Relaxed structures: P63/mmc Zr2N2S(0001) on Fm-3m Be2C(111)

3 cells of Zr2N2S(0001) on 4 of Be2C(111), with [01-10] along [10-1]; the film is strained by −2.2% and −2.2% in the plane and +1.8% along its normal. The learned potential PET-MAD placed the film on the substrate, for up to three pairs of terminations. DFT then relaxed up to 6 Å on each side of the interface, with the rest of the substrate held and the rest of the film rigid, and the same atoms of each slab alone.

The interface (64 Be, 32 C, 24 N, 12 S and 24 Zr atoms), relaxed in r2SCAN+rVV10:
156
Lattice="6.1166 0 0 -3.0583 5.2971 0 0 0 60.48" pbc="T T F"
Be 1.53 0.885 7.788
Be 4.588 0.885 7.788
Be 0 3.534 7.788
Be 3.059 3.534 7.788
C 0.001 1.767 8.261
C 3.06 1.767 8.261
C -1.528 4.415 8.261
C 1.531 4.415 8.261
Be 0.001 0.002 8.882
Be 3.059 0.002 8.882
Be -1.528 2.65 8.882
Be 1.53 2.65 8.882
Be 0.001 1.767 10.137
Be 3.059 1.767 10.137
Be -1.528 4.415 10.137
Be 1.53 4.415 10.137
C 0 0.001 10.773
C 3.058 0.001 10.773
C -1.529 2.649 10.773
C 1.529 2.649 10.773
Be 1.53 0.883 11.382
Be 4.588 0.883 11.382
Be 0 3.532 11.382
Be 3.059 3.532 11.382
Be 0 0 12.624
Be 3.058 0 12.624
Be -1.529 2.649 12.624
Be 1.529 2.649 12.624
C 1.529 0.883 13.249
C 4.587 0.883 13.249
C 0 3.531 13.249
C 3.058 3.531 13.249
Be 0 1.766 13.873
Be 3.058 1.766 13.873
Be -1.529 4.414 13.873
Be 1.529 4.414 13.873
Be 1.529 0.883 15.121
Be 4.587 0.883 15.121
Be 0 3.531 15.121
Be 3.058 3.531 15.121
C 0 1.766 15.746
C 3.058 1.766 15.746
C -1.529 4.414 15.746
C 1.529 4.414 15.746
Be 0 0 16.37
Be 3.058 0 16.37
Be -1.529 2.649 16.37
Be 1.529 2.649 16.37
Be 0 1.766 17.618
Be 3.058 1.766 17.618
Be -1.529 4.414 17.618
Be 1.529 4.414 17.618
C 0 0 18.243
C 3.058 0 18.243
C -1.529 2.649 18.243
C 1.529 2.649 18.243
Be 1.529 0.883 18.867
Be 4.587 0.883 18.867
Be 0 3.531 18.867
Be 3.058 3.531 18.867
Be 0 0 20.116
Be 3.058 0 20.116
Be -1.529 2.649 20.116
Be 1.529 2.649 20.116
C 1.529 0.883 20.74
C 4.587 0.883 20.74
C 0 3.531 20.74
C 3.058 3.531 20.74
Be 0 1.766 21.364
Be 3.058 1.766 21.364
Be -1.529 4.414 21.364
Be 1.529 4.414 21.364
Be 1.527 0.884 22.622
Be 4.582 0.879 22.619
Be 0.004 3.531 22.618
Be 3.054 3.538 22.619
C 0.005 1.77 23.224
C 3.061 1.759 23.224
C -1.535 4.415 23.223
C 1.53 4.413 23.233
Be 6.102 0.005 23.876
Be -1.527 2.647 23.852
Be 1.543 2.658 23.876
Be 0.004 5.28 23.876
Be -0.085 1.74 25.121
Be 3.079 1.851 25.121
Be -1.466 4.354 25.118
Be 1.528 4.413 25.24
C -0.029 0.069 25.749
C -1.528 2.649 25.698
C 1.604 2.635 25.749
C -0.046 5.236 25.748
Be 1.532 0.879 26.132
Be 4.345 0.942 26.452
Be 0.072 3.284 26.454
Be 3.241 3.712 26.453
N 3.738 0.936 28.209
N 0.378 2.765 28.209
N 3.533 4.238 28.21
Zr -0.453 0.869 28.802
Zr 2.511 2.604 28.8
Zr -0.527 4.466 28.802
S 1.53 0.882 30.657
S 4.587 2.647 30.688
S 1.529 4.412 30.664
Zr 5.6 0.886 32.617
Zr 2.555 2.65 32.617
Zr -0.511 4.405 32.616
N 3.565 0.877 33.067
N 0.514 2.647 33.067
N 3.565 4.417 33.067
N 5.606 0.882 34.827
N 2.548 2.647 34.827
N -0.511 4.413 34.827
Zr 3.568 0.881 35.303
Zr 0.509 2.647 35.303
Zr 3.568 4.412 35.303
S 1.528 0.879 37.219
S 4.586 2.645 37.219
S 1.528 4.411 37.219
Zr 3.566 0.879 39.135
Zr 0.508 2.645 39.135
Zr 3.566 4.41 39.135
N 5.604 0.879 39.611
N 2.546 2.645 39.611
N -0.512 4.41 39.611
N 3.566 0.879 41.36
N 0.508 2.645 41.36
N 3.566 4.41 41.36
Zr 5.605 0.88 41.836
Zr 2.547 2.646 41.836
Zr -0.511 4.411 41.836
S 1.53 0.88 43.753
S 4.588 2.646 43.753
S 1.53 4.412 43.753
Zr 5.606 0.881 45.669
Zr 2.548 2.647 45.669
Zr -0.51 4.412 45.669
N 3.568 0.881 46.145
N 0.509 2.647 46.145
N 3.568 4.413 46.145
N 5.606 0.882 47.894
N 2.548 2.647 47.894
N -0.511 4.413 47.894
Zr 3.566 0.882 48.363
Zr 0.508 2.648 48.363
Zr 3.566 4.413 48.363
S 1.526 0.88 50.269
S 4.584 2.645 50.269
S 1.526 4.411 50.269
Zr 3.565 0.882 52.154
Zr 0.506 2.648 52.154
Zr 3.565 4.413 52.154
N 5.602 0.883 52.732
N 2.544 2.648 52.732
N -0.515 4.414 52.732

The strained slab of P63/mmc Zr2N2S(0001) alone (24 N, 12 S and 24 Zr atoms), relaxed in r2SCAN+rVV10:
60
Lattice="6.1166 0 0 -3.0583 5.2971 0 0 0 38.4" pbc="T T F"
N 3.56 0.882 6.955
N 0.501 2.648 6.955
N 3.56 4.414 6.955
Zr 5.598 0.882 7.513
Zr 2.54 2.648 7.513
Zr -0.518 4.414 7.513
S 1.521 0.882 9.405
S 4.579 2.647 9.405
S 1.521 4.413 9.405
Zr 5.599 0.881 11.313
Zr 2.54 2.647 11.313
Zr -0.518 4.412 11.313
N 3.56 0.881 11.789
N 0.502 2.647 11.789
N 3.56 4.412 11.789
N 5.598 0.881 13.538
N 2.54 2.647 13.538
N -0.518 4.413 13.538
Zr 3.56 0.881 14.014
Zr 0.502 2.646 14.014
Zr 3.56 4.412 14.014
S 1.521 0.879 15.93
S 4.579 2.645 15.93
S 1.521 4.41 15.93
Zr 3.559 0.878 17.846
Zr 0.501 2.644 17.846
Zr 3.559 4.41 17.846
N 5.597 0.879 18.321
N 2.539 2.644 18.321
N -0.52 4.41 18.321
N 3.559 0.878 20.071
N 0.501 2.644 20.071
N 3.559 4.41 20.071
Zr 5.598 0.879 20.547
Zr 2.54 2.645 20.547
Zr -0.519 4.411 20.547
S 1.522 0.88 22.464
S 4.581 2.646 22.464
S 1.522 4.412 22.464
Zr 5.599 0.88 24.38
Zr 2.541 2.646 24.38
Zr -0.518 4.412 24.38
N 3.56 0.881 24.856
N 0.502 2.647 24.856
N 3.56 4.412 24.856
N 5.598 0.881 26.605
N 2.54 2.647 26.605
N -0.518 4.413 26.605
Zr 3.559 0.881 27.074
Zr 0.501 2.647 27.074
Zr 3.559 4.413 27.074
S 1.518 0.879 28.98
S 4.577 2.645 28.98
S 1.518 4.411 28.98
Zr 3.557 0.881 30.865
Zr 0.499 2.647 30.865
Zr 3.557 4.413 30.865
N 5.595 0.882 31.443
N 2.536 2.648 31.443
N -0.522 4.414 31.443
